Relaxed surfaces of Tc5BeSi2 (I4/mcm)

Miller indices refer to the conventional cell with roughly a = 9.3 Å, c = 4.8 Å. A slab's termination, or an adsorbate's site, needn't be the most stable one. Unless it was free, the lattice is the bulk crystal's, which may come from another functional.

A (101) slab (6 Be, 12 Si and 30 Tc atoms), relaxed in r2SCAN:
48
Lattice="7.0045 0 0 0.7892 6.9599 0 0 0 26.4271" pbc="T T F"
Si 5.385 0.677 7.74
Tc 1.524 4.008 7.689
Tc 6.082 5.18 7.822
Si 3.621 5.322 7.8
Be 1.948 1.626 8.049
Tc 4.082 2.872 8.025
Tc 1.473 6.526 8.346
Tc 6.776 2.463 8.672
Tc 3.375 0.25 9.347
Si 0.55 4.6 9.876
Tc 5.054 4.608 9.884
Be 1.19 1.042 10.141
Tc 2.477 3.144 10.056
Tc 6.751 6.942 10.21
Si 4.689 2.073 10.327
Tc 2.488 5.68 10.857
Tc 6.835 2.624 11.381
Si 4.696 6.309 11.765
Tc 2.658 1.398 12.066
Tc 4.295 3.808 12.142
Be 0.388 0.354 12.178
Tc 6.846 5.226 12.319
Si 1.73 3.701 12.545
Tc 5.149 1.132 12.922
Tc 2.645 5.828 13.506
Si 6.064 3.259 13.882
Tc 0.948 1.734 14.108
Be 7.406 6.606 14.249
Tc 3.499 3.152 14.285
Tc 5.136 5.562 14.361
Si 3.097 0.65 14.662
Tc 0.958 4.336 15.046
Tc 5.306 1.279 15.57
Si 3.105 4.887 16.1
Tc 1.043 0.017 16.218
Be 6.603 5.917 16.286
Tc 5.317 3.816 16.371
Tc 2.74 2.352 16.543
Si 7.244 2.359 16.551
Tc 4.418 6.71 17.08
Tc 1.018 4.497 17.755
Tc 6.321 0.434 18.081
Tc 3.711 4.088 18.402
Be 5.846 5.334 18.378
Si 4.173 1.637 18.627
Tc 1.712 1.78 18.606
Tc 6.27 2.952 18.738
Si 2.408 6.283 18.687

A (001) slab (10 Be, 20 Si and 50 Tc atoms), relaxed in r2SCAN:
80
Lattice="9.3311 0 0 0 9.3311 0 0 0 26.1957" pbc="T T F"
Tc 4.666 0 7.25
Be 0 0 7.536
Si 2.988 1.602 8
Si 6.343 7.729 8
Si 7.678 3.08 8.406
Si 1.654 6.252 8.406
Tc 7.315 0.66 8.524
Tc 2.016 8.672 8.524
Tc 0.639 2.025 8.603
Tc 5.244 2.634 8.572
Tc 2.634 3.946 8.643
Tc 6.697 5.386 8.643
Tc 4.087 6.697 8.572
Tc 8.692 7.306 8.603
Tc 0 4.666 9.27
Tc 4.666 0 9.426
Be 0 0 9.692
Be 4.666 4.666 9.668
Si 6.227 1.566 10.681
Si 3.104 7.765 10.681
Tc 2.079 0.717 10.754
Tc 8.593 2.071 10.79
Tc 3.959 2.586 10.798
Si 1.574 3.101 10.753
Tc 6.732 3.93 10.806
Tc 2.599 5.401 10.806
Si 7.757 6.23 10.753
Tc 5.372 6.745 10.798
Tc 0.738 7.26 10.79
Tc 7.253 8.614 10.754
Tc 0 4.666 11.786
Tc 4.666 0 11.915
Be 0 0 11.955
Be 4.666 4.666 11.963
Tc 7.247 0.673 13.098
Si 3.052 1.594 13.098
Tc 0.663 2.09 13.098
Tc 5.335 2.574 13.098
Si 7.756 3.092 13.098
Tc 2.572 3.996 13.098
Tc 6.759 5.335 13.098
Si 1.575 6.24 13.098
Tc 3.996 6.757 13.098
Tc 8.668 7.241 13.098
Si 6.279 7.737 13.098
Tc 2.084 8.658 13.098
Be 0 0 14.241
Be 4.666 4.666 14.233
Tc 4.666 0 14.281
Tc 0 4.666 14.41
Tc 2.079 0.717 15.442
Tc 8.593 2.071 15.406
Tc 3.959 2.586 15.397
Si 1.574 3.101 15.443
Tc 6.732 3.93 15.39
Tc 2.599 5.401 15.39
Si 7.757 6.23 15.443
Tc 5.372 6.745 15.397
Tc 0.738 7.26 15.406
Tc 7.253 8.614 15.442
Si 6.227 1.566 15.514
Si 3.104 7.765 15.514
Be 0 0 16.504
Be 4.666 4.666 16.528
Tc 4.666 0 16.77
Tc 0 4.666 16.926
Tc 0.639 2.025 17.593
Tc 5.244 2.634 17.623
Tc 2.634 3.946 17.553
Tc 6.697 5.386 17.553
Tc 4.087 6.697 17.623
Tc 8.692 7.306 17.593
Tc 7.315 0.66 17.671
Tc 2.016 8.672 17.671
Si 7.678 3.08 17.789
Si 1.654 6.252 17.789
Si 2.988 1.602 18.196
Si 6.343 7.729 18.196
Be 0 0 18.66
Tc 4.666 0 18.946

A (110) slab (8 Be, 16 Si and 40 Tc atoms), relaxed in r2SCAN:
64
Lattice="4.7023 0 0 0 13.1962 0 0 0 27.6362" pbc="T T F"
Be 1.176 0 7.349
Be 3.527 0 7.349
Si 0 3.345 8.139
Si 2.351 9.852 8.139
Tc 2.351 1.958 8.292
Tc 0 11.238 8.292
Tc 2.351 4.446 8.384
Tc 0 8.75 8.384
Tc 0 1.038 9.096
Tc 2.351 12.158 9.096
Tc 0 5.623 9.226
Tc 2.351 7.573 9.226
Si 2.351 1.021 10.541
Si 2.351 5.55 10.53
Si 0 7.646 10.53
Si 0 12.175 10.541
Tc 1.155 3.289 10.555
Tc 3.547 3.289 10.555
Tc 1.196 9.907 10.555
Tc 3.506 9.907 10.555
Tc 0 0.953 11.843
Tc 2.351 12.243 11.843
Tc 0 5.632 11.86
Tc 2.351 7.564 11.86
Si 0 3.289 12.808
Si 2.351 9.908 12.808
Tc 2.351 1.954 12.851
Tc 2.351 4.684 12.854
Tc 0 8.512 12.854
Tc 0 11.242 12.851
Be 1.176 0 13.797
Be 3.527 0 13.797
Be 1.176 6.598 13.839
Be 3.527 6.598 13.839
Tc 0 1.914 14.782
Si 2.351 3.309 14.828
Tc 0 4.644 14.785
Tc 2.351 8.552 14.785
Si 0 9.887 14.828
Tc 2.351 11.282 14.782
Tc 2.351 0.966 15.776
Tc 2.351 5.645 15.794
Tc 0 7.551 15.794
Tc 0 12.23 15.776
Si 0 1.048 17.106
Tc 1.196 3.309 17.082
Tc 3.506 3.309 17.082
Si 0 5.577 17.095
Si 2.351 7.619 17.095
Tc 1.155 9.887 17.082
Tc 3.547 9.887 17.082
Si 2.351 12.148 17.106
Tc 2.351 0.975 18.41
Tc 0 12.221 18.41
Tc 2.351 5.56 18.54
Tc 0 7.636 18.54
Tc 0 2.152 19.252
Tc 0 4.64 19.344
Tc 2.351 8.556 19.344
Tc 2.351 11.044 19.252
Si 2.351 3.253 19.497
Si 0 9.943 19.497
Be 1.176 6.598 20.287
Be 3.527 6.598 20.287

A (211) slab (8 Be, 16 Si and 40 Tc atoms), relaxed in r2SCAN:
64
Lattice="7.0045 0 0 -2.3676 9.3638 0 0 0 26.451" pbc="T T F"
Be 0.211 5.597 7.518
Tc 5.447 3.883 7.611
Tc 4.789 6.233 7.651
Tc 0.076 7.902 7.744
Si 2.509 7.162 7.848
Tc 4.289 0.203 7.954
Si 1.632 1.048 8.047
Si 2.969 4.694 8.327
Tc 4.371 8.811 8.532
Tc 0.792 3.592 8.698
Si 6.137 1.799 8.788
Tc 3.661 2.26 8.968
Be -1.213 7.06 9.516
Tc 1.051 6.135 9.739
Tc 5.278 4.679 9.863
Tc 0.187 9.014 9.993
Tc 3.492 6.666 10.209
Tc 0.924 1.574 10.51
Tc 5.145 0.29 10.552
Tc 2.798 3.87 10.774
Be -2.049 8.582 10.931
Si 0.245 4.129 11.114
Tc 5.289 2.679 11.597
Si 3.108 1.575 11.657
Tc -0.662 6.677 11.737
Si 1.546 7.882 11.664
Si 4.399 5.288 12.236
Tc 1.931 5.45 12.422
Be 6.614 0.789 12.464
Tc 3.717 7.772 12.839
Tc -0.526 9.158 12.846
Tc 1.066 2.716 12.988
Tc 4.36 0.427 13.463
Tc 3.585 3.348 13.605
Tc -0.658 4.735 13.612
Be 5.816 2.354 13.987
Tc 1.127 7.057 14.029
Si -1.341 7.219 14.215
Tc 3.72 5.83 14.714
Si 2.318 1.568 14.794
Si 1.512 4.625 14.787
Tc 0.137 0.464 14.854
Si 2.813 8.378 15.337
Be 5.107 3.925 15.52
Tc 0.261 8.637 15.677
Tc 4.502 1.569 15.941
Tc 0.282 2.853 15.899
Tc -0.434 5.841 16.242
Tc 2.872 3.493 16.458
Tc 4.785 7.828 16.588
Tc 2.007 6.372 16.712
Be 4.272 5.447 16.935
Tc 1.765 0.883 17.483
Si 6.293 1.344 17.663
Tc 2.266 8.914 17.753
Tc 5.692 3.695 17.919
Si 0.089 7.812 18.124
Si 3.794 2.095 18.404
Tc 1.137 2.94 18.497
Si 0.55 5.345 18.603
Tc 2.982 4.605 18.707
Tc 5.274 6.274 18.8
Tc 4.616 8.624 18.84
Be 2.847 6.91 18.933

A (112) slab (10 Be, 20 Si and 50 Tc atoms), relaxed in r2SCAN:
80
Lattice="7.0045 0 0 0 13.1962 0 0 0 26.1718" pbc="T T F"
Si 3.074 9.897 7.054
Tc 5.461 9.897 7.5
Tc 0.925 8.699 7.723
Tc 0.925 11.095 7.723
Tc 3.335 7.754 8.322
Tc 3.335 12.041 8.322
Be 1.175 0.048 8.819
Si 4.559 1 8.787
Si 4.559 5.598 8.787
Be 1.175 6.55 8.819
Tc 6.011 7.565 9.106
Tc 6.011 12.229 9.106
Tc 4.194 9.897 9.536
Tc 6.812 1.876 9.629
Tc 4.344 3.299 9.57
Tc 6.812 4.722 9.629
Si 6.735 9.897 9.67
Si 1.798 3.299 9.983
Tc 1.682 8.569 10.231
Tc 1.682 11.226 10.231
Tc 2.571 0.977 10.451
Tc 2.571 5.621 10.451
Si 3.902 7.642 10.795
Si 3.902 12.152 10.795
Be 0.398 6.615 10.939
Be 0.398 13.179 10.939
Tc 5.184 0.96 11.337
Tc 5.184 5.639 11.337
Si 6.024 3.299 11.585
Tc 6.042 8.495 11.658
Tc 6.042 11.299 11.658
Tc 3.555 3.299 11.852
Tc 3.526 9.897 11.963
Tc 0.925 1.971 12.321
Tc 0.925 4.627 12.321
Si 0.933 9.897 12.395
Tc 1.886 7.54 12.669
Tc 1.886 12.254 12.669
Be 6.61 0.004 13.086
Si 3.108 1.13 13.086
Si 3.108 5.468 13.086
Be 6.61 6.594 13.086
Tc 4.329 7.54 13.503
Tc 4.329 12.254 13.503
Si 5.283 9.897 13.777
Tc 5.291 1.971 13.851
Tc 5.291 4.627 13.851
Tc 2.689 9.897 14.209
Tc 2.661 3.299 14.32
Tc 0.173 8.495 14.514
Tc 0.173 11.299 14.514
Si 0.191 3.299 14.586
Tc 1.032 0.96 14.835
Tc 1.032 5.639 14.835
Be 5.818 6.615 15.233
Be 5.818 13.179 15.233
Si 2.313 7.642 15.377
Si 2.313 12.152 15.377
Tc 3.644 0.977 15.721
Tc 3.644 5.621 15.721
Tc 4.533 8.569 15.941
Tc 4.533 11.226 15.941
Si 4.417 3.299 16.188
Tc 6.408 1.876 16.542
Tc 6.408 4.722 16.542
Si 6.485 9.897 16.501
Tc 1.871 3.299 16.602
Tc 2.021 9.897 16.636
Tc 0.204 7.565 17.066
Tc 0.204 12.229 17.066
Be 5.04 0.048 17.353
Si 1.656 1 17.385
Si 1.656 5.598 17.385
Be 5.04 6.55 17.353
Tc 2.88 7.754 17.85
Tc 2.88 12.041 17.85
Tc 5.291 8.699 18.449
Tc 5.291 11.095 18.449
Tc 0.754 9.897 18.672
Si 3.141 9.897 19.118

A (100) slab (6 Be, 12 Si and 30 Tc atoms), relaxed in r2SCAN:
48
Lattice="4.7023 0 0 0 9.3311 0 0 0 27.9005" pbc="T T F"
Tc 0 0.482 7.462
Tc 2.351 8.849 7.462
Si 0 2.911 7.732
Si 2.351 6.42 7.732
Tc 2.351 1.943 8.605
Tc 0 7.388 8.605
Tc 1.176 4.666 9.201
Tc 3.527 4.666 9.201
Be 1.176 0 9.42
Be 3.527 0 9.42
Tc 0 2.091 10.039
Tc 2.351 7.24 10.039
Si 2.351 3.11 10.82
Si 0 6.221 10.82
Tc 2.351 0.764 11.359
Tc 0 8.567 11.359
Tc 0 3.999 11.891
Tc 2.351 5.332 11.891
Si 0 1.597 12.376
Si 2.351 7.735 12.376
Tc 2.351 2.625 13.257
Tc 0 6.706 13.257
Tc 1.176 0 13.95
Tc 3.527 0 13.95
Be 1.176 4.666 13.95
Be 3.527 4.666 13.95
Tc 0 2.625 14.644
Tc 2.351 6.706 14.644
Si 2.351 1.597 15.524
Si 0 7.735 15.524
Tc 2.351 3.999 16.01
Tc 0 5.332 16.01
Tc 0 0.764 16.542
Tc 2.351 8.567 16.542
Si 0 3.11 17.08
Si 2.351 6.221 17.08
Tc 2.351 2.091 17.862
Tc 0 7.24 17.862
Be 1.176 0 18.481
Be 3.527 0 18.481
Tc 1.176 4.666 18.7
Tc 3.527 4.666 18.7
Tc 0 1.943 19.295
Tc 2.351 7.388 19.295
Si 2.351 2.911 20.169
Si 0 6.42 20.169
Tc 2.351 0.482 20.439
Tc 0 8.849 20.439

A (321) slab (10 Be, 20 Si and 50 Tc atoms), relaxed in r2SCAN:
80
Lattice="7.0045 0 0 3.0585 12.8903 0 0 0 25.1483" pbc="T T F"
Si 3.037 4.015 7.367
Si 1.77 0.003 7.57
Be 5.811 6.185 7.628
Tc 7.21 8.146 7.697
Tc 7.425 12.349 7.711
Tc 0.938 2.686 7.82
Tc 5.486 10.403 7.955
Tc 8.001 5.325 8.244
Tc 2.953 9.065 8.225
Si 5.966 1.415 8.293
Tc 3.522 1.559 8.377
Tc 5.284 4.015 8.421
Tc 3.536 6.218 8.536
Tc 2.858 11.781 8.493
Be 5.051 8.099 8.581
Si 7.895 10.238 8.626
Si 8.521 7.609 9.518
Tc 2.76 3.439 9.767
Tc 5.659 12.093 9.832
Tc 0.95 1.266 9.922
Be 4.222 10.071 9.867
Si 7.174 3.861 9.956
Tc 6.268 6.498 9.956
Tc 6.475 9.189 10.319
Tc 8.217 12.877 10.272
Si 4.429 5.137 10.598
Tc 5.275 2.539 10.678
Tc 3.724 7.804 10.697
Tc 1.909 5.446 10.835
Tc 9 9.972 10.778
Be 3.421 11.965 10.884
Si 3.093 1.467 11.114
Si 6.969 11.419 11.784
Be 6.63 0.958 12.036
Tc 8.151 7.376 11.998
Tc 1.02 2.958 12.082
Tc 6.322 5.043 12.185
Si 5.633 7.714 12.212
Tc 4.75 10.302 12.173
Tc 3.601 3.769 12.516
Tc 1.825 0.036 12.632
Si 2.852 8.981 12.936
Tc 3.735 6.394 12.976
Tc 9.168 11.652 12.963
Tc 4.406 0.847 13.066
Be 5.801 2.847 13.112
Tc 7.339 9.32 13.15
Si 1.515 5.276 13.364
Si 2.333 2.338 14.034
Be 5.063 4.731 14.264
Tc 6.575 11.25 14.313
Tc 6.489 6.723 14.37
Tc 7.155 1.266 14.47
Tc 4.761 8.891 14.452
Si 4.056 11.558 14.55
Tc 2.01 7.506 14.83
Tc 7.272 3.818 14.876
Tc 4.476 2.539 15.227
Tc 9.221 10.197 15.192
Si 8.315 12.835 15.193
Tc 2.826 4.602 15.316
Be 4.263 6.625 15.281
Tc 2.666 0.367 15.382
Si 6.968 9.087 15.63
Si 7.594 6.457 16.523
Be 3.433 8.596 16.567
Tc 4.949 10.478 16.612
Tc 5.627 4.915 16.655
Tc 3.201 12.681 16.727
Tc 1.904 2.246 16.771
Si 6.465 2.39 16.855
Tc 5.532 7.631 16.923
Tc 7.488 11.37 16.904
Tc 2.999 6.293 17.193
Tc 4.489 1.119 17.328
Tc 1.06 4.346 17.437
Tc 8.279 8.55 17.452
Be 2.674 10.511 17.52
Si 3.656 3.802 17.578
Si 5.448 12.681 17.781

A (210) slab (10 Be, 20 Si and 50 Tc atoms), relaxed in r2SCAN:
80
Lattice="4.7023 0 0 0 20.865 0 0 0 24.224" pbc="T T F"
Si 0 16.897 7.336
Tc 2.351 8.729 7.727
Si 0 0.703 7.79
Tc 2.351 1.907 7.82
Si 0 7.613 7.796
Tc 2.351 12.161 7.75
Be 1.252 4.17 8.006
Be 3.45 4.17 8.006
Tc 1.177 14.763 8.001
Tc 3.525 14.763 8.001
Tc 0 19.163 8.069
Tc 0 10.124 8.228
Si 0 12.562 8.223
Tc 2.351 6.362 8.363
Tc 2.351 17.398 8.458
Tc 2.351 20.327 8.466
Tc 0 2.59 9.296
Tc 0 5.675 9.354
Si 2.351 10.397 9.394
Tc 0 16.657 9.794
Si 2.351 1.399 10.034
Tc 2.351 12.787 9.962
Tc 2.351 3.851 10.139
Tc 1.149 8.271 10.146
Tc 3.553 8.271 10.146
Si 2.351 15.378 10.059
Be 1.154 18.806 10.058
Be 3.548 18.806 10.058
Tc 0 0.096 10.301
Tc 0 11.037 10.5
Tc 0 13.964 10.48
Si 2.351 6.161 10.828
Si 0 4.21 11.346
Tc 2.351 17.247 11.489
Tc 2.351 20.356 11.507
Tc 2.351 10.41 11.83
Tc 0 6.493 12.031
Si 0 15.898 12.021
Tc 1.148 2.087 12.112
Tc 3.554 2.087 12.112
Be 1.159 12.519 12.112
Be 3.543 12.519 12.112
Si 0 9.14 12.203
Tc 0 18.545 12.193
Tc 2.351 14.628 12.394
Tc 2.351 4.682 12.717
Tc 2.351 7.791 12.735
Si 0 20.828 12.878
Si 2.351 18.877 13.396
Tc 0 11.074 13.744
Tc 0 14.001 13.724
Tc 0 4.077 13.923
Tc 2.351 0.322 14.085
Tc 1.149 16.767 14.078
Tc 3.553 16.767 14.078
Si 2.351 2.774 14.19
Be 1.154 6.232 14.166
Be 3.548 6.232 14.166
Si 2.351 9.66 14.165
Tc 2.351 12.251 14.262
Tc 0 8.381 14.43
Si 2.351 14.641 14.83
Tc 0 1.583 14.928
Tc 0 19.363 14.87
Tc 2.351 4.711 15.758
Tc 2.351 7.64 15.766
Tc 2.351 18.676 15.861
Si 0 12.476 16.001
Tc 0 14.914 15.996
Be 1.252 0.003 16.218
Be 3.45 0.003 16.218
Tc 0 5.875 16.155
Tc 1.177 10.275 16.223
Tc 3.525 10.275 16.223
Tc 2.351 2.266 16.404
Si 0 3.47 16.434
Si 0 17.425 16.428
Tc 2.351 12.877 16.474
Tc 2.351 16.309 16.497
Si 0 8.141 16.888

A (111) slab (12 Be, 24 Si and 60 Tc atoms), relaxed in r2SCAN with the first 36 atoms held:
96
Lattice="10.449 0 0 -2.1161 10.2325 0 0 0 25.359" pbc="T T F"
Si 7.955 3.353 10.48
Si 0.378 6.879 10.48
Tc 1.844 1 11.049
Tc 3.561 3.108 11.049
Si 6.897 7.147 11.075
Tc 7.547 1.099 11.269
Tc 2.503 7.735 11.269
Tc 4.695 0.431 11.438
Be 9.92 0.431 11.438
Be 3.637 5.547 11.438
Tc 8.862 5.547 11.438
Tc 6.01 4.879 11.606
Tc -1.51 8.475 11.606
Tc -0.452 2.87 11.826
Tc 1.265 4.978 11.826
Si 4.544 9.063 11.8
Si 5.602 2.625 12.395
Si 0.615 9.331 12.395
Si 1.673 2.892 12.99
Tc 4.952 6.978 12.964
Tc 6.669 9.086 12.964
Tc 7.727 3.481 13.184
Tc 0.206 7.077 13.184
Tc 3.637 1.292 13.352
Be 8.862 1.292 13.352
Be 2.579 6.409 13.352
Tc 7.804 6.409 13.352
Tc 0.786 0.624 13.521
Tc 3.714 4.22 13.521
Tc 6.489 0.723 13.741
Si -0.68 4.809 13.715
Tc 2.656 8.848 13.741
Si 5.839 5.076 14.31
Si -1.738 8.603 14.31
Tc -0.272 2.723 14.879
Tc 1.445 4.831 14.879
Si 9.086 5.365 7.324
Tc 5.481 1.427 7.519
Tc 4.817 8.841 7.485
Tc 1.763 9.692 7.519
Tc 0.934 3.494 7.661
Be 5.686 3.824 7.683
Tc 4.55 5.898 7.75
Be -0.543 9.006 7.683
Tc 7.645 9.699 7.75
Si 6.608 7.382 7.869
Tc 8.039 3.213 7.974
Tc 0.532 6.826 7.974
Si 7.704 0.804 8.196
Tc 1.5 1.135 8.177
Tc 3.359 3.417 8.177
Si 2.823 7.642 8.196
Tc 7.062 5.309 9.07
Tc 8.73 7.358 9.07
Si 3.727 1.219 9.244
Tc 9.666 1.735 9.304
Tc 2.309 5.532 9.304
Tc -0.428 4.603 9.455
Tc 3.741 9.718 9.467
Be 4.722 4.677 9.655
Be -1.573 9.778 9.655
Tc 5.836 2.477 9.771
Tc 0.807 9.132 9.771
Tc 4.758 7.127 9.913
Tc 6.484 9.246 9.913
Si 1.393 3.12 10.006
Tc 5.394 2.817 15.019
Si 4.785 8.867 14.956
Tc 0.384 9.496 15.019
Be 7.793 2.165 15.172
Be 1.508 7.279 15.172
Tc 2.464 2.248 15.31
Tc 6.659 7.341 15.306
Tc 3.891 6.498 15.419
Tc 6.924 10.223 15.419
Si 4.601 0.508 15.563
Tc 7.951 4.593 15.681
Tc -0.838 6.632 15.681
Tc 6.773 0.574 16.656
Tc 2.86 8.6 16.656
Si 0.482 0.929 16.779
Si 3.355 4.456 16.779
Tc 5.675 5.168 16.838
Tc 8.588 8.745 16.838
Si -0.375 4.56 16.923
Tc 8.98 2.315 17.143
Be 6.709 2.958 17.082
Tc 1.602 6.086 17.143
Be 0.512 8.18 17.082
Tc 2.79 0.362 17.242
Tc 4.377 2.311 17.242
Tc 1.444 3.079 17.261
Tc 5.536 8.255 17.323
Si 7.618 6.56 17.434
Si 8.858 0.025 17.989
Si 3.82 6.669 17.989

A (411) slab (12 Be, 24 Si and 60 Tc atoms), relaxed in r2SCAN:
96
Lattice="9.6584 0 0 1.0734 10.3937 0 0 0 25.9103" pbc="T T F"
Tc 6.592 0.379 7.472
Be 7.059 5.953 7.492
Tc 3 7.636 7.524
Si 10.025 8.113 7.604
Si 8.76 1.468 7.689
Si 2.56 1.424 7.766
Tc 4.833 4.971 7.902
Tc 0.568 3.363 8.047
Tc 7.244 3.573 7.977
Si 2.205 5.377 8.044
Tc 5.031 9.64 7.965
Tc 7.505 8.277 8.081
Tc 2.099 9.921 8.112
Tc 5.026 2.022 8.236
Be 5.294 7.286 8.262
Tc 9.29 5.904 8.509
Tc 3.206 3.318 9.274
Tc 9.449 9.969 9.268
Be 3.617 8.561 9.499
Si 5.651 0.072 9.624
Tc 6.822 5.974 9.828
Tc 1.434 7.467 9.757
Tc 0.627 1.814 9.855
Si 5.591 3.921 9.909
Si 8.592 3.987 9.916
Tc 3.806 6.158 9.949
Tc 7.306 1.933 10.005
Tc 3.021 0.515 10.057
Si 8.454 7.882 10.21
Tc 1.489 4.576 10.381
Tc 5.854 8.412 10.447
Be 1.946 9.79 10.474
Tc 4.904 2.01 11.29
Tc 9.356 5.829 11.379
Be 8.803 0.629 11.464
Si 2.271 2.518 11.611
Tc 7.701 9.924 11.765
Tc 6.898 4.251 11.931
Si 5.224 6.411 11.892
Tc 3.456 8.482 11.873
Tc 3.847 4.405 11.991
Si 2.054 6.499 11.979
Tc 10.058 8.628 11.981
Tc 9.273 2.974 12.093
Si 5.053 10.342 12.216
Be 7.083 1.864 12.453
Tc 7.631 7.04 12.474
Tc 1.314 0.503 12.614
Tc 1.477 4.461 13.297
Tc 5.892 8.318 13.437
Be 5.366 3.1 13.458
Si 8.469 5.016 13.694
Tc 3.176 1.99 13.817
Tc 8.602 0.559 13.92
Tc 3.465 6.73 13.93
Si 1.81 8.859 13.931
Tc 5.551 0.713 13.98
Tc 10.066 6.876 14.037
Si 8.298 8.947 14.018
Tc 5.821 5.434 14.146
Si 0.52 2.446 14.299
Be 3.646 4.335 14.446
Tc 4.166 9.529 14.531
Tc 7.545 2.954 14.62
Be 1.918 5.568 15.437
Tc 1.302 0.389 15.529
Tc 7.668 6.946 15.464
Si 5.068 7.475 15.701
Tc 5.143 3.031 15.906
Tc 9.428 4.449 15.853
Si 3.857 0.977 15.994
Si 6.857 1.043 16.002
Tc 9.716 9.2 15.961
Tc 2.164 3.15 16.055
Tc 6.701 9.384 16.082
Tc 2.43 7.891 16.153
Si 6.798 4.892 16.286
Be 9.905 6.797 16.411
Tc 9.242 1.646 16.637
Tc 4.073 5.388 16.643
Tc 4.232 9.454 17.402
Be 8.228 8.072 17.648
Tc 7.423 2.942 17.674
Tc 1.765 5.436 17.799
Tc 6.017 7.08 17.83
Tc 5.205 1.391 17.933
Tc 2.222 1.601 17.864
Tc 8.491 5.718 17.946
Si 1.659 9.98 17.866
Tc 8.689 10.386 18.009
Si 9.888 3.54 18.145
Si 3.689 3.496 18.222
Si 3.497 7.244 18.306
Tc 5.857 4.585 18.438
Tc 0.864 7.722 18.386
Be 6.463 9.404 18.418
